Relaxed point defects in ZnBe3Sb4Li4 (I-42m)

Each is one defect in a periodic cell, named by the atoms that it adds and removes. Nearby atoms may have rearranged, and its site needn't be the most stable one. Unless it was free, the lattice is the bulk crystal's, which may come from another functional.

One interstitial H atom (Be15HLi20Sb20Zn5, charge +1), loosely relaxed in r2SCAN:
61
Lattice="8.9695 2.9898 -5.971 -2.9898 8.9695 -5.971 8.9695 2.9898 5.971" pbc="T T T"
Be 5.997 8.955 -8.944
Be 9.065 11.905 -8.947
Sb 4.569 7.412 -7.505
Li 7.493 7.479 -7.466
Li 10.521 10.448 -7.451
Li 4.528 10.473 -7.473
Sb 7.45 10.525 -7.507
Sb 10.547 13.41 -7.51
Be 5.996 5.981 -5.968
Zn 3.035 8.962 -5.979
Zn 9.007 8.967 -5.962
Be 6.017 11.962 -5.977
Be 11.98 11.959 -5.969
Sb 10.817 4.299 -4.683
Li 7.466 4.505 -4.471
Li 4.513 7.459 -4.468
Li 7.5 10.48 -4.481
Li 13.461 10.475 -4.461
Li 10.492 13.455 -4.496
Sb 4.566 4.539 -4.446
Li -1.501 7.391 -4.442
Sb 1.493 7.406 -4.433
Sb 7.426 7.44 -4.422
Li 10.47 7.421 -4.443
Li 1.659 10.495 -4.445
Sb 4.582 10.533 -4.443
Sb 10.55 10.524 -4.439
Sb 13.427 13.395 -4.431
H 9.998 5.478 -3.489
Be 6.007 2.987 -3.002
Be 3.028 5.967 -2.984
Be 5.988 8.991 -2.987
Be 11.969 8.97 -2.986
Be 9.005 11.963 -3.006
Be 8.8 6.149 -2.803
Li 1.505 1.52 -1.607
Sb 4.478 1.544 -1.562
Sb 1.583 4.425 -1.531
Sb 7.538 4.433 -1.525
Li 4.524 4.49 -1.529
Li 10.46 4.496 -1.523
Sb 4.448 7.543 -1.532
Li 13.485 7.484 -1.496
Sb 10.411 7.578 -1.499
Sb 16.414 7.557 -1.532
Li 4.471 10.447 -1.515
Sb 7.571 10.433 -1.538
Li 10.483 10.485 -1.502
Li 7.386 7.611 -1.375
Be 3.086 2.993 -0.053
Zn 5.982 5.983 0.02
Zn 11.972 5.985 -0.011
Be 8.995 8.992 0.029
Zn 5.963 11.933 -0.037
Sb 4.446 4.424 1.548
Sb 10.434 4.435 1.518
Li 7.514 4.478 1.496
Sb 7.556 7.532 1.546
Li 10.487 7.474 1.51
Be 6.021 3.009 2.999
Be 8.994 5.989 2.977

One interstitial H atom (Be15HLi20Sb20Zn5, charge -1), loosely relaxed in r2SCAN:
61
Lattice="8.9695 2.9898 -5.971 -2.9898 8.9695 -5.971 8.9695 2.9898 5.971" pbc="T T T"
Be 5.954 8.906 -8.905
Be 8.929 11.887 -8.905
Sb 10.477 13.333 -7.479
Sb 4.502 7.374 -7.45
Li 7.436 7.4 -7.425
Li 4.465 10.412 -7.442
Sb 7.393 10.436 -7.416
Li 10.403 10.397 -7.428
Be 5.938 5.906 -5.943
Zn 8.939 8.872 -5.873
Zn 2.946 8.96 -5.908
Be 5.978 11.875 -5.879
Be 11.89 11.921 -5.898
Zn 14.945 14.894 -5.939
Li 10.634 7.155 -4.646
Sb 4.464 4.442 -4.501
Li 4.423 7.431 -4.452
Li 7.468 4.382 -4.428
Sb 7.366 7.326 -4.351
Li -1.532 7.419 -4.397
Sb 1.412 7.403 -4.402
Li 7.453 10.409 -4.394
Li 13.417 10.415 -4.403
Sb 4.511 10.481 -4.378
Sb 10.479 10.454 -4.381
Sb 13.378 13.34 -4.408
Li 10.424 13.391 -4.434
Sb 10.434 4.42 -4.312
Be 5.957 2.925 -2.956
Be 2.951 5.927 -2.944
Be 8.945 5.892 -2.91
Be 5.941 8.937 -2.916
Be 11.907 8.908 -2.931
Be 8.938 11.915 -2.916
Li 5.462 5.45 -2.412
Sb 4.469 1.494 -1.566
Sb 1.485 4.445 -1.549
Li 10.405 4.359 -1.469
Li 13.419 7.419 -1.456
Sb 10.364 7.488 -1.504
Sb 16.37 7.477 -1.479
Sb 4.365 7.581 -1.459
Sb 7.517 10.369 -1.485
Sb 7.573 4.345 -1.424
H 4.47 4.503 -1.388
Li 7.472 7.447 -1.382
Li 4.433 10.442 -1.437
Li 10.44 10.425 -1.444
Li 1.701 1.677 -1.152
Be 3.675 3.665 -0.626
Zn 11.865 5.88 -0.005
Zn 5.911 5.904 0.057
Be 8.952 8.936 0.057
Li 4.198 1.648 1.302
Li 10.418 7.451 1.538
Li 7.443 4.45 1.573
Sb 10.379 4.371 1.617
Sb 7.52 7.491 1.581
Sb 4.44 4.432 1.658
Be 5.937 2.923 3.034
Be 8.952 5.915 3.048

One interstitial H atom (Be15HLi20Sb20Zn5, atomic moments summing to 0.5 μB), loosely relaxed in r2SCAN:
61
Lattice="8.9695 2.9898 -5.971 -2.9898 8.9695 -5.971 8.9695 2.9898 5.971" pbc="T T T"
Be 9.097 11.89 -8.956
Be 6.02 8.96 -8.938
Sb 4.58 7.407 -7.502
Li 4.553 10.489 -7.474
Sb 7.47 10.535 -7.502
Sb 10.557 13.405 -7.513
Li 7.501 7.485 -7.445
Li 10.523 10.43 -7.445
Zn 3.049 8.964 -5.983
Be 11.988 11.964 -5.963
Be 6.019 5.974 -5.944
Zn 9.028 8.946 -5.924
Sb 10.916 4.21 -4.733
Li -1.454 7.396 -4.455
Li 4.502 7.447 -4.469
Li 7.486 10.488 -4.499
Sb 4.596 4.52 -4.449
Li 7.718 4.598 -4.392
Li 10.384 7.129 -4.379
Sb 1.523 7.377 -4.42
Sb 7.358 7.504 -4.402
Li 1.683 10.489 -4.449
Sb 10.553 10.533 -4.431
Li 13.445 10.486 -4.429
Sb 4.569 10.567 -4.441
Sb 13.463 13.405 -4.435
H 9.492 5.514 -3.584
Be 6.058 3 -3.024
Be 3.052 5.936 -2.98
Be 5.959 9.02 -3.004
Be 11.935 8.956 -2.99
Be 9.016 11.964 -3.018
Be 8.698 6.241 -2.748
Li 10.399 4.591 -1.84
Li 1.549 1.489 -1.585
Sb 4.518 1.549 -1.592
Sb 7.576 10.408 -1.579
Sb 1.599 4.407 -1.517
Li 4.548 4.465 -1.52
Sb 7.508 4.454 -1.482
Sb 4.444 7.547 -1.525
Li 13.482 7.497 -1.477
Sb 10.389 7.59 -1.487
Sb 16.434 7.556 -1.508
Li 4.475 10.464 -1.51
Li 10.48 10.485 -1.494
Li 7.334 7.645 -1.339
Be 3.111 2.963 -0.057
Zn 6.013 11.914 -0.052
Be 9.025 3.032 -0.017
Zn 11.955 5.963 -0.035
Be 9.01 8.988 0.036
Zn 5.954 5.987 0.06
Sb 10.443 4.439 1.522
Li 7.515 4.494 1.509
Li 13.499 4.503 1.47
Li 10.508 7.458 1.509
Sb 4.413 4.429 1.57
Sb 7.567 7.532 1.563
Be 6.014 3.029 3.005
Be 9.01 5.981 2.995
